Relaxed surfaces of MnO3Lu2N2C (P-6m2)

Miller indices refer to the conventional cell with roughly a = 3.5 Å, c = 11.0 Å. A slab's termination, or an adsorbate's site, needn't be the most stable one. Unless it was free, the lattice is the bulk crystal's, which may come from another functional.

A (0001) slab (4 C, 8 Lu, 4 Mn, 8 N and 12 O atoms), relaxed in r2SCAN+rVV10 with the first 12 atoms held:
36
Lattice="6.2256 0 0 0 7.1798 0 0 0 23.6176" pbc="T T F"
Lu 2.075 0.003 10.208
Lu 5.188 1.792 10.208
Lu 2.075 3.593 10.208
Lu 5.188 5.382 10.208
N 4.152 0.001 11.615
N 1.039 1.794 11.615
N 4.152 3.59 11.615
N 1.039 5.384 11.615
C 4.152 0.001 12.841
C 1.039 1.794 12.841
C 4.152 3.591 12.841
C 1.039 5.384 12.841
Mn 3.106 1.829 7.616
Mn 6.219 3.556 7.616
Mn 3.106 5.419 7.616
Mn 6.219 7.146 7.616
O 2.076 0.011 7.754
O 5.189 1.783 7.754
O 2.076 3.601 7.754
O 5.189 5.373 7.754
O 3.114 1.799 9.675
O 0.001 3.586 9.675
O 3.114 5.389 9.675
O 0.001 7.176 9.675
N 4.152 0 14.069
N 1.039 1.795 14.069
N 4.152 3.59 14.069
N 1.039 5.385 14.069
Lu 2.075 0 15.476
Lu 5.188 1.795 15.476
Lu 2.075 3.59 15.476
Lu 5.188 5.385 15.476
O 0.001 0 16.12
O 3.114 1.795 16.12
O 0.001 3.59 16.12
O 3.114 5.385 16.12
